Relaxed structures from a DFT study of these cases:
- tetraisopropoxohafnium adsorbed on a full inhibitor layer of (dimethylamino)trimethylsilane (bound by SiMe3(NMe2) → SiC5H14N* + ½ H2; 2.0 per nm²) on bare W(110)
- the reaction Hf(OiPr)4 → C12H27HfO4* + H* (by C-H scission; Hf(OiPr)4 = tetraisopropoxohafnium) at a full inhibitor layer of (dimethylamino)trimethylsilane (bound by SiMe3(NMe2) → SiC5H14N* + ½ H2; 2.0 per nm²) on bare W(110)
- the reaction [C5H14NSi]* + Hf(OiPr)4 → OiPr* + [C5H14NSi]Hf(OiPr)3* (Hf(OiPr)4 = tetraisopropoxohafnium) at a full inhibitor layer of (dimethylamino)trimethylsilane (bound by SiMe3(NMe2) → SiC5H14N* + ½ H2; 2.0 per nm²) on bare W(110)
- the reaction Hf(OiPr)4 → Hf(OiPr)3* + OiPr* (Hf(OiPr)4 = tetraisopropoxohafnium) at a full inhibitor layer of (dimethylamino)trimethylsilane (bound by SiMe3(NMe2) → SiC5H14N* + ½ H2; 2.0 per nm²) on bare W(110)
- tetraisopropoxohafnium adsorbed on a full inhibitor layer of (dimethylamino)trimethylsilane (bound by SiMe3(NMe2) → SiC5H14N* + ½ H2; 2.0 per nm²), less one molecule per cell, on bare W(110)

They can include metastable forms and reference structures, such as a clean host or a free molecule. Learned potentials proposed many of the starting structures, and made any amorphous part.

A slab (C15H42N3Si3W84), relaxed in r2SCAN+rVV10 with the first 42 atoms held:
147
Lattice="12.9382 0 0 -5.9863 11.47 0 0 0 25" pbc="T T F"
W 3.862 0.273 6
W 11.586 0.819 6
W 6.373 1.365 6
W 1.159 1.912 6
W 8.883 2.458 6
W 3.669 3.004 6
W -1.545 3.55 6
W 6.179 4.096 6
W 0.965 4.643 6
W 8.69 5.189 6
W 3.476 5.735 6
W -1.738 6.281 6
W 5.986 6.827 6
W 0.772 7.374 6
W 8.497 7.92 6
W 3.283 8.466 6
W -1.931 9.012 6
W 5.793 9.558 6
W 0.579 10.104 6
W -4.635 10.651 6
W 3.09 11.197 6
W 0 0 8.235
W 7.724 0.546 8.235
W 2.51 1.092 8.235
W 10.235 1.639 8.235
W 5.021 2.185 8.235
W -0.193 2.731 8.235
W 7.531 3.277 8.235
W 2.317 3.823 8.235
W 10.042 4.37 8.235
W 4.828 4.916 8.235
W -0.386 5.462 8.235
W 7.338 6.008 8.235
W 2.124 6.554 8.235
W -3.09 7.101 8.235
W 4.635 7.647 8.235
W -0.579 8.193 8.235
W 7.145 8.739 8.235
W 1.931 9.285 8.235
W -3.283 9.832 8.235
W 4.441 10.378 8.235
W -0.772 10.924 8.235
W 3.867 0.27 10.473
W 11.589 0.819 10.48
W 6.368 1.374 10.458
W 1.159 1.898 10.491
W 8.883 2.465 10.481
W 3.662 2.989 10.466
W -1.537 3.559 10.46
W 6.186 4.115 10.47
W 0.957 4.633 10.475
W 8.684 5.188 10.487
W 3.475 5.731 10.463
W -1.745 6.267 10.472
W 5.98 6.833 10.473
W 0.778 7.381 10.484
W 8.486 7.907 10.473
W 3.279 8.468 10.482
W -1.933 9.011 10.459
W 5.813 9.561 10.456
W 0.582 10.104 10.487
W -4.621 10.662 10.475
W 3.072 11.182 10.463
W 10.22 1.655 12.56
W 5.075 2.175 12.593
W 2.311 3.813 12.614
W 4.801 4.912 12.602
W -0.403 5.431 12.637
W 2.116 6.539 12.625
W -3.105 7.087 12.615
W 4.6 7.667 12.606
W -0.594 8.176 12.616
W 7.127 8.776 12.61
W -3.291 9.818 12.594
W 4.423 10.356 12.616
W -0.743 10.907 12.614
W 0.008 0.038 12.722
W 7.75 0.498 12.664
W -0.183 2.734 12.683
W 7.557 3.267 12.661
W 9.997 4.381 12.732
W 7.307 6.052 12.746
W 2.569 1.091 12.761
W 1.879 9.218 12.813
C 9.404 0.267 14.293
H 4.284 10.947 14.473
C -0.216 1.302 14.619
H 9.902 1.161 14.743
H -0.306 2.44 14.697
H 7.935 3.255 14.712
C 8.96 3.762 14.65
H 11.782 0.976 15.085
H 5.09 5.744 15.135
N 7.184 6.036 15.146
N 2.749 1.018 15.185
H 4.494 2.214 15.18
H 9.573 3.022 15.183
H -2.754 7.219 15.217
N 1.916 9.322 15.217
H -1.494 11.321 15.157
H 6.183 7.887 15.338
H 7.949 7.997 15.324
H -2.983 10.373 15.304
H 3.002 3.117 15.443
H 6.032 4.26 15.375
H 2.54 7.316 15.418
H 3.861 8.491 15.418
H -0.168 9.686 15.422
H 6.284 0.883 15.545
H 0.305 7.985 15.492
C 5.98 5.32 15.627
C -2.484 11.292 15.62
C 3.516 2.185 15.68
C 7.106 7.411 15.687
Si 2.402 11.016 15.69
Si 8.689 5.224 15.758
C 2.847 8.305 15.774
C 0.586 8.998 15.797
Si 1.071 0.975 15.897
H 7.653 10.006 15.909
C -2.887 6.478 16.014
H -1.932 5.948 16.096
C 6.995 0.609 16.32
H 7.46 1.532 16.683
H 5.862 5.436 16.712
C -5.249 10.782 16.674
H -2.358 11.279 16.714
H 3.685 2.115 16.764
H 7.106 7.407 16.788
H 1.073 3.285 16.863
H 2.827 8.314 16.871
H 0.619 9.041 16.896
H 4.467 10.3 16.937
H -3.064 7.02 16.95
H 6.702 10.831 17.144
H 6.475 0.147 17.164
C 0.954 2.27 17.25
C 3.573 10.884 17.159
H 9.879 0.427 17.427
H -4.528 10.495 17.442
H 7.589 3.789 17.517
C 8.34 4.581 17.498
H -0.048 2.2 17.683
H 9.269 4.164 17.9
H 3.095 10.452 18.042
H 1.671 2.125 18.061
H 8.02 5.368 18.187

A slab (C22H56HfN2O4Si2W84), relaxed in r2SCAN+rVV10 with the first 42 atoms held:
171
Lattice="12.9382 0 0 -5.9863 11.47 0 0 0 30" pbc="T T F"
W 3.862 0.273 6
W 11.586 0.819 6
W 6.373 1.365 6
W 1.159 1.912 6
W 8.883 2.458 6
W 3.669 3.004 6
W -1.545 3.55 6
W 6.179 4.096 6
W 0.965 4.643 6
W 8.69 5.189 6
W 3.476 5.735 6
W -1.738 6.281 6
W 5.986 6.827 6
W 0.772 7.374 6
W 8.497 7.92 6
W 3.283 8.466 6
W -1.931 9.012 6
W 5.793 9.558 6
W 0.579 10.104 6
W -4.635 10.651 6
W 3.09 11.197 6
W 0 0 8.235
W 7.724 0.546 8.235
W 2.51 1.092 8.235
W 10.235 1.639 8.235
W 5.021 2.185 8.235
W -0.193 2.731 8.235
W 7.531 3.277 8.235
W 2.317 3.823 8.235
W 10.042 4.37 8.235
W 4.828 4.916 8.235
W -0.386 5.462 8.235
W 7.338 6.008 8.235
W 2.124 6.554 8.235
W -3.09 7.101 8.235
W 4.635 7.647 8.235
W -0.579 8.193 8.235
W 7.145 8.739 8.235
W 1.931 9.285 8.235
W -3.283 9.832 8.235
W 4.441 10.378 8.235
W -0.772 10.924 8.235
W 3.86 0.271 10.462
W 11.6 0.831 10.507
W 6.356 1.365 10.461
W 1.152 1.894 10.495
W 8.872 2.451 10.479
W 3.665 3.002 10.461
W -1.542 3.542 10.478
W 6.183 4.113 10.465
W 0.958 4.631 10.464
W 8.685 5.18 10.484
W 3.476 5.739 10.46
W -1.746 6.27 10.455
W 5.983 6.832 10.471
W 0.784 7.393 10.47
W 8.484 7.894 10.476
W 3.287 8.472 10.472
W -1.929 9.021 10.464
W 5.805 9.566 10.468
W 0.59 10.12 10.505
W -4.638 10.655 10.471
W 3.088 11.191 10.489
W 2.513 1.098 12.624
W 5.05 2.189 12.586
W 7.564 3.228 12.62
W 2.342 3.821 12.594
W 4.828 4.925 12.592
W -0.398 5.473 12.57
W 2.14 6.552 12.592
W -3.117 7.074 12.618
W 4.608 7.661 12.636
W -0.613 8.173 12.589
W 7.13 8.708 12.595
W -3.309 9.813 12.576
W 4.391 10.352 12.611
W 7.716 0.493 12.739
W 10.271 1.647 12.689
W 10.028 4.393 12.667
W -0.82 10.927 12.713
W 0.068 0.033 12.808
W -0.19 2.733 12.813
W 7.311 5.999 12.777
W 1.866 9.206 12.821
C 9.525 0.311 14.149
C 9.131 3.495 14.526
H -1.906 10.651 14.532
H 3.999 10.754 14.451
H 8.138 2.924 14.594
H 7.222 9.082 14.849
O 0.008 3.343 14.947
H 2.307 4.877 14.913
Si 0.78 10.975 14.89
O 6.873 11.078 14.919
H 9.779 2.755 15.025
H -0.116 5.38 14.976
H -0.514 8.301 14.959
H 5.092 4.93 15.144
N 1.401 9.244 15.121
H 9.477 0.716 15.163
H 6.221 3.567 15.169
N 7.127 5.507 15.177
H -3.34 7.23 15.267
C -1.096 10.869 15.279
H 5.849 7.118 15.548
H 0.829 7.255 15.453
C 0.273 4.575 15.635
C 6.05 4.569 15.558
H -2.031 6.136 15.633
C 0.411 8.255 15.557
C 7.109 9.863 15.628
H 4.611 0.361 15.698
Hf 0.203 1.475 15.677
Si 8.756 4.9 15.692
H 7.571 7.481 15.719
H 3.052 8.159 15.848
H -3.728 10.3 15.788
C 1.756 4.76 15.861
C -3.054 6.382 15.905
C 6.808 6.74 15.906
H 5.099 9.171 15.853
H 3.239 9.919 15.912
C 2.537 9.106 16.044
H -1.228 10.083 16.027
H 4.209 2.42 16.171
H 6.754 1.442 16.381
H 2.151 3.896 16.39
C -4.539 9.93 16.418
C 7.199 0.448 16.477
H 1.949 5.657 16.456
C 5.902 9.548 16.482
H 0.127 8.424 16.608
H 8.261 0.575 16.657
O 1.835 1.522 16.682
H 5.944 4.533 16.65
H -1.493 4.265 16.845
H -4.267 8.941 16.789
H -3.07 6.72 16.949
C -0.463 4.598 16.959
H 6.737 6.552 16.988
H 5.565 10.462 16.966
O 11.815 1.43 17.111
H 2.189 9.122 17.087
C 4.029 2.347 17.247
H 3.331 0.324 17.338
H 6.133 8.812 17.253
H -4.649 10.592 17.281
H 7.911 3.281 17.421
C 8.545 4.171 17.419
H -0.458 5.608 17.374
H 0.768 11.437 17.356
C 2.937 1.329 17.538
H 3.748 3.336 17.614
H 4.957 2.053 17.743
H 0.032 3.936 17.67
H 9.523 3.867 17.801
H 3.899 11.245 17.928
H 8.131 4.891 18.133
H 9.428 1.431 18.351
C 11.545 1.068 18.454
C 10.104 0.609 18.594
H 12.209 0.232 18.726
C 2.496 1.39 18.991
H 1.704 0.666 19.191
H 2.124 2.389 19.23
H 11.169 3.066 19.182
H -0.081 2.552 19.333
C -1.115 2.221 19.406
H 9.903 0.289 19.619
H 3.339 1.172 19.651
H 11.637 1.906 20.435

A slab (C22H56HfN2O4Si2W84), relaxed in r2SCAN+rVV10 with the first 42 atoms held:
171
Lattice="12.9382 0 0 -5.9863 11.47 0 0 0 30" pbc="T T F"
W 3.862 0.273 6
W 11.586 0.819 6
W 6.373 1.365 6
W 1.159 1.912 6
W 8.883 2.458 6
W 3.669 3.004 6
W -1.545 3.55 6
W 6.179 4.096 6
W 0.965 4.643 6
W 8.69 5.189 6
W 3.476 5.735 6
W -1.738 6.281 6
W 5.986 6.827 6
W 0.772 7.374 6
W 8.497 7.92 6
W 3.283 8.466 6
W -1.931 9.012 6
W 5.793 9.558 6
W 0.579 10.104 6
W -4.635 10.651 6
W 3.09 11.197 6
W 0 0 8.235
W 7.724 0.546 8.235
W 2.51 1.092 8.235
W 10.235 1.639 8.235
W 5.021 2.185 8.235
W -0.193 2.731 8.235
W 7.531 3.277 8.235
W 2.317 3.823 8.235
W 10.042 4.37 8.235
W 4.828 4.916 8.235
W -0.386 5.462 8.235
W 7.338 6.008 8.235
W 2.124 6.554 8.235
W -3.09 7.101 8.235
W 4.635 7.647 8.235
W -0.579 8.193 8.235
W 7.145 8.739 8.235
W 1.931 9.285 8.235
W -3.283 9.832 8.235
W 4.441 10.378 8.235
W -0.772 10.924 8.235
W 5.803 9.551 10.448
W 3.867 0.271 10.472
W 11.583 0.815 10.476
W 6.368 1.378 10.458
W 1.163 1.913 10.473
W 8.885 2.459 10.488
W 3.669 3.001 10.469
W -1.539 3.55 10.468
W 6.184 4.113 10.477
W 0.959 4.643 10.469
W 8.687 5.183 10.489
W 3.471 5.729 10.466
W -1.746 6.267 10.475
W 5.98 6.828 10.468
W 0.777 7.385 10.483
W 8.49 7.906 10.478
W 3.28 8.468 10.478
W -1.933 9.015 10.468
W 0.584 10.108 10.487
W -4.632 10.658 10.469
W 3.074 11.184 10.475
W 0.028 0.015 12.629
W 2.52 1.098 12.647
W 10.271 1.633 12.629
W 5.052 2.179 12.616
W -0.197 2.724 12.637
W 2.313 3.811 12.634
W 4.803 4.911 12.613
W -0.4 5.441 12.632
W 2.117 6.538 12.617
W -3.103 7.088 12.627
W 4.593 7.662 12.604
W -0.601 8.185 12.62
W 7.131 8.766 12.602
W -3.279 9.83 12.623
W 4.43 10.351 12.622
W -0.762 10.926 12.623
W 7.759 0.51 12.661
W 7.551 3.255 12.664
W 10 4.373 12.734
W 7.303 6.058 12.742
W 1.878 9.229 12.81
C 9.377 0.271 14.316
H 4.14 10.871 14.535
C 8.926 3.785 14.643
H 7.892 3.298 14.71
H 9.941 1.101 14.815
H 5.075 5.812 15.131
N 7.17 6.084 15.125
H -2.853 7.297 15.137
H 9.527 3.043 15.185
N 1.875 9.346 15.185
H 6.146 7.921 15.33
H 7.911 8.07 15.292
H -0.246 9.505 15.338
H 5.752 0.407 15.365
H 5.998 4.315 15.368
H 2.715 7.429 15.45
H 2.85 5.043 15.532
H 0.4 7.864 15.484
H 3.895 8.743 15.475
H 7.217 10.608 15.505
C 5.963 5.377 15.616
H -3.286 9.622 15.599
Si 2.175 11.094 15.62
H 2.297 0.561 15.692
Si 8.671 5.266 15.74
H 0.286 5.454 15.715
C 7.084 7.464 15.663
C 2.894 8.45 15.794
C 0.569 8.911 15.751
H -1.947 6.037 15.947
C -2.916 6.535 15.927
C 6.583 0.517 16.064
H 6.803 1.588 16.122
H 1.272 3.252 16.14
H -0.068 0.629 16.398
C -5.501 11.156 16.429
H 3.599 3.89 16.645
C 2.824 4.657 16.558
C -3.192 10.143 16.559
C -4.01 11.419 16.553
C 0.346 5.08 16.743
H 5.85 5.496 16.701
H -2.136 10.374 16.715
H 7.1 7.46 16.762
H 0.571 8.999 16.847
C 1.463 4.064 16.86
H -3.048 7.07 16.874
H 2.831 8.477 16.889
H -0.607 4.612 16.999
H 6.268 0.189 17.06
H 4.168 10.736 17.12
C 3.16 11.145 17.219
H 3.049 5.47 17.255
H 7.087 10.566 17.283
H 0.515 5.92 17.423
H -3.528 9.476 17.358
H 9.248 0.724 17.517
H 7.607 3.831 17.515
C 8.339 4.641 17.484
O 2.242 0.68 17.728
H 9.279 4.251 17.89
H 2.658 10.629 18.042
O 1.462 3.526 18.169
H 8.002 5.43 18.163
H 5.346 2.105 18.34
H 11.361 1.959 18.42
Hf 1.888 1.925 19.139
H 4.583 4.386 19.161
H 5.616 11.044 19.302
C 5.668 1.862 19.357
C 11.182 2.299 19.446
H 5.567 0.784 19.498
H 6.722 2.132 19.46
H -1.387 3.323 19.535
H 10.104 2.297 19.628
O 0.352 1.437 20.213
O 3.466 2.203 20.234
C 4.911 4.117 20.17
H 5.941 4.457 20.304
C 5.437 11.415 20.314
C 11.901 1.383 20.427
C 4.806 2.612 20.36
H 4.368 11.339 20.525
H 4.275 4.639 20.886
H 5.978 10.779 21.017
H 11.706 1.74 21.448
H 5.137 2.358 21.377

A slab (C22H56HfN2O4Si2W84), relaxed in r2SCAN+rVV10 with the first 42 atoms held:
171
Lattice="12.9382 0 0 -5.9863 11.47 0 0 0 30" pbc="T T F"
W 3.862 0.273 6
W 11.586 0.819 6
W 6.373 1.365 6
W 1.159 1.912 6
W 8.883 2.458 6
W 3.669 3.004 6
W -1.545 3.55 6
W 6.179 4.096 6
W 0.965 4.643 6
W 8.69 5.189 6
W 3.476 5.735 6
W -1.738 6.281 6
W 5.986 6.827 6
W 0.772 7.374 6
W 8.497 7.92 6
W 3.283 8.466 6
W -1.931 9.012 6
W 5.793 9.558 6
W 0.579 10.104 6
W -4.635 10.651 6
W 3.09 11.197 6
W 0 0 8.235
W 7.724 0.546 8.235
W 2.51 1.092 8.235
W 10.235 1.639 8.235
W 5.021 2.185 8.235
W -0.193 2.731 8.235
W 7.531 3.277 8.235
W 2.317 3.823 8.235
W 10.042 4.37 8.235
W 4.828 4.916 8.235
W -0.386 5.462 8.235
W 7.338 6.008 8.235
W 2.124 6.554 8.235
W -3.09 7.101 8.235
W 4.635 7.647 8.235
W -0.579 8.193 8.235
W 7.145 8.739 8.235
W 1.931 9.285 8.235
W -3.283 9.832 8.235
W 4.441 10.378 8.235
W -0.772 10.924 8.235
W 5.804 9.55 10.445
W 3.867 0.271 10.473
W 11.584 0.816 10.473
W 6.368 1.378 10.458
W 1.165 1.913 10.471
W 8.884 2.459 10.486
W 3.67 3.001 10.47
W -1.539 3.552 10.467
W 6.183 4.113 10.478
W 0.96 4.644 10.468
W 8.686 5.182 10.489
W 3.471 5.728 10.469
W -1.746 6.268 10.476
W 5.979 6.827 10.47
W 0.777 7.385 10.485
W 8.489 7.905 10.478
W 3.279 8.468 10.479
W -1.933 9.015 10.469
W 0.583 10.108 10.489
W -4.631 10.657 10.469
W 3.075 11.184 10.472
W 0.027 0.014 12.624
W 2.522 1.096 12.647
W 10.274 1.639 12.62
W 5.053 2.175 12.617
W -0.197 2.726 12.633
W 2.313 3.812 12.634
W 4.8 4.909 12.621
W -0.404 5.446 12.631
W 2.115 6.536 12.624
W -3.105 7.087 12.624
W 4.593 7.662 12.601
W -0.599 8.185 12.625
W 7.131 8.765 12.602
W -3.277 9.825 12.623
W 4.435 10.353 12.616
W -0.757 10.923 12.627
W 7.762 0.51 12.66
W 7.55 3.254 12.661
W 9.995 4.374 12.739
W 7.302 6.056 12.745
W 1.885 9.227 12.814
C 9.391 0.284 14.302
H 4.166 10.892 14.518
C 8.909 3.771 14.644
H 7.881 3.271 14.704
H 9.963 1.119 14.786
H 5.047 5.745 15.065
N 7.141 6.058 15.124
H 9.513 3.029 15.183
H -2.833 7.241 15.226
N 1.949 9.354 15.193
H 6.111 7.888 15.34
H 7.875 8.044 15.315
H 5.806 0.395 15.395
H 2.301 0.581 15.364
H 5.986 4.271 15.385
H 2.863 7.468 15.447
H 3.995 8.824 15.413
H -0.169 9.426 15.385
H -3.487 9.62 15.429
C 5.928 5.34 15.594
H 0.546 7.818 15.558
H 7.127 10.828 15.622
Si 2.224 11.106 15.63
C 7.047 7.431 15.675
Si 8.631 5.232 15.758
C 3.018 8.5 15.773
C 0.676 8.877 15.799
H 1.344 3.32 15.941
H 2.893 5.25 15.995
H -1.972 5.922 15.983
C -2.923 6.461 15.993
C 6.629 0.507 16.101
H 6.833 1.58 16.176
C 2.084 0.071 16.324
H 0.477 4.81 16.303
C -3.196 10.201 16.314
H -2.115 10.345 16.279
H 0.104 0.921 16.455
C -5.407 11.407 16.462
C 1.223 4.111 16.687
H 5.769 5.483 16.668
H 7.056 7.415 16.775
C 2.546 4.815 16.945
H 2.994 8.539 16.867
H 0.697 8.995 16.892
H -3.032 6.963 16.96
H 6.31 0.17 17.093
H 4.257 10.72 17.064
H -3.449 9.624 17.209
C 3.271 11.172 17.193
H 9.414 0.756 17.445
O 2.6 0.864 17.361
O 3.534 3.889 17.37
H -5.66 10.896 17.397
H 7.478 3.816 17.494
C 8.246 4.594 17.485
H 0.836 3.673 17.617
H 1.665 6.65 17.686
H 9.159 4.162 17.907
C 2.402 5.906 17.993
H 2.788 10.706 18.056
H 7.924 5.386 18.167
H 3.356 6.408 18.167
Hf 3.388 2.251 18.412
H 7.783 1.771 18.866
H 2.072 5.462 18.938
O 5.165 1.771 19.022
H -0.141 1.701 19.057
H 6.127 0.037 19.503
C 6.021 1.066 19.887
C 7.389 1.727 19.882
O 2.215 2.576 19.899
C 0.085 1.496 20.105
H 0.546 0.507 20.163
H 7.31 2.749 20.26
H 8.094 1.174 20.506
H 0.559 3.533 20.583
H 12.087 1.477 20.667
C 1.034 2.544 20.664
H 4.442 0.52 21.26
C 5.42 1.004 21.283
H 5.29 2.016 21.674
H 6.065 0.447 21.966
C 1.383 2.287 22.119
H 1.849 1.304 22.223
H 2.085 3.04 22.48
H 0.488 2.314 22.744

A slab (C22H56HfN2O4Si2W84), relaxed in r2SCAN+rVV10 with the first 42 atoms held:
171
Lattice="12.9382 0 0 -5.9863 11.47 0 0 0 30" pbc="T T F"
W 3.862 0.273 6
W 11.586 0.819 6
W 6.373 1.365 6
W 1.159 1.912 6
W 8.883 2.458 6
W 3.669 3.004 6
W -1.545 3.55 6
W 6.179 4.096 6
W 0.965 4.643 6
W 8.69 5.189 6
W 3.476 5.735 6
W -1.738 6.281 6
W 5.986 6.827 6
W 0.772 7.374 6
W 8.497 7.92 6
W 3.283 8.466 6
W -1.931 9.012 6
W 5.793 9.558 6
W 0.579 10.104 6
W -4.635 10.651 6
W 3.09 11.197 6
W 0 0 8.235
W 7.724 0.546 8.235
W 2.51 1.092 8.235
W 10.235 1.639 8.235
W 5.021 2.185 8.235
W -0.193 2.731 8.235
W 7.531 3.277 8.235
W 2.317 3.823 8.235
W 10.042 4.37 8.235
W 4.828 4.916 8.235
W -0.386 5.462 8.235
W 7.338 6.008 8.235
W 2.124 6.554 8.235
W -3.09 7.101 8.235
W 4.635 7.647 8.235
W -0.579 8.193 8.235
W 7.145 8.739 8.235
W 1.931 9.285 8.235
W -3.283 9.832 8.235
W 4.441 10.378 8.235
W -0.772 10.924 8.235
W -1.549 3.559 10.449
W 3.88 0.262 10.45
W 11.593 0.816 10.472
W 6.361 1.367 10.46
W 1.167 1.914 10.482
W 8.867 2.457 10.473
W 3.673 3.002 10.46
W 6.175 4.114 10.474
W 0.964 4.642 10.467
W 8.681 5.184 10.489
W 3.456 5.711 10.486
W -1.751 6.268 10.469
W 5.978 6.83 10.468
W 0.779 7.386 10.479
W 8.485 7.901 10.478
W 3.29 8.469 10.471
W -1.924 9.019 10.472
W 5.812 9.576 10.476
W 0.594 10.116 10.504
W -4.63 10.655 10.469
W 3.093 11.184 10.483
W 2.547 1.103 12.584
W 10.286 1.641 12.627
W 5.046 2.191 12.603
W -0.23 2.741 12.585
W 7.547 3.241 12.632
W 4.798 4.904 12.6
W -0.415 5.441 12.615
W 2.118 6.543 12.599
W -3.125 7.085 12.631
W 4.603 7.676 12.611
W -0.609 8.158 12.602
W 7.133 8.746 12.604
W -3.302 9.817 12.594
W 4.424 10.37 12.631
W 7.744 0.511 12.719
W 9.992 4.374 12.712
W 7.299 6.049 12.746
W -0.79 10.93 12.705
W 0.094 0.047 12.845
W 2.278 3.79 12.843
W 1.884 9.203 12.801
C 9.53 0.373 14.131
H 3.976 10.829 14.477
H 7.964 3.048 14.639
C 8.932 3.669 14.61
H -1.74 10.707 14.584
H 4.925 5.36 14.949
H -0.285 5.666 14.938
Si 0.946 11.031 14.914
O 0.256 0.059 15
O 1.976 3.811 14.955
H -0.438 8.458 14.988
H 9.533 0.876 15.101
H 9.6 2.943 15.085
H 2.087 5.833 15.104
N 6.994 5.786 15.102
N 1.537 9.279 15.084
H 6.778 9.559 15.059
H 5.959 3.918 15.184
H -2.991 7.105 15.305
C -0.919 10.964 15.306
Hf 1.356 1.832 15.402
H 0.862 7.348 15.443
H 5.824 7.516 15.377
H 7.578 7.766 15.431
C 5.825 4.962 15.466
H -3.752 9.665 15.48
C 0.5 8.359 15.557
H 4.78 0.484 15.652
C 1.659 5.001 15.696
C 6.774 7.101 15.727
H 3.529 9.669 15.729
Si 8.515 5.054 15.77
C 0.161 5.201 15.835
H 3.033 7.986 15.798
C 7.143 10.315 15.768
H -0.348 4.259 16.018
C 2.697 9.016 15.958
C -3.164 6.386 16.114
H -1.082 10.239 16.107
H -2.209 5.897 16.316
C -4.435 9.912 16.301
H 7.421 1.479 16.426
C 7.488 0.394 16.534
O 2.841 1.34 16.522
H 5.62 5.029 16.542
H 5.173 10.818 16.479
H 0.261 8.543 16.617
H -0.054 5.882 16.662
H 8.516 0.157 16.808
H 10.711 1.427 16.766
H 6.743 7.02 16.826
O 0.185 2.324 16.87
H 3.443 4.839 16.876
H -4.525 9.037 16.946
C 6.117 10.444 16.876
H -3.996 10.719 16.882
H 5.224 2.216 17.01
H 10.586 3.176 16.952
C 2.373 4.964 17.032
H -3.45 6.941 17.014
H 2.422 9.148 17.013
H 5.942 9.467 17.335
H 6.837 0.096 17.362
C 10.824 2.248 17.474
H 7.497 3.495 17.492
C 8.057 4.432 17.495
H 2.006 4.135 17.638
H 2.201 5.897 17.575
H 3.966 0.129 17.699
C 3.509 1.129 17.745
H 6.463 11.128 17.651
C 4.618 2.157 17.914
C -0.685 2.312 17.975
H 7.461 5.176 18.035
H 4.194 3.143 18.108
H 8.963 4.273 18.082
H 10.112 2.116 18.292
H -0.705 4.447 18.366
H -0.469 1.411 18.569
H 5.269 1.889 18.75
H 1.755 0.408 18.795
C 2.54 1.157 18.916
C -0.479 3.515 18.887
H 2.068 2.137 18.991
H 0.544 3.568 19.258
H 3.07 0.955 19.85
H -1.144 3.434 19.75
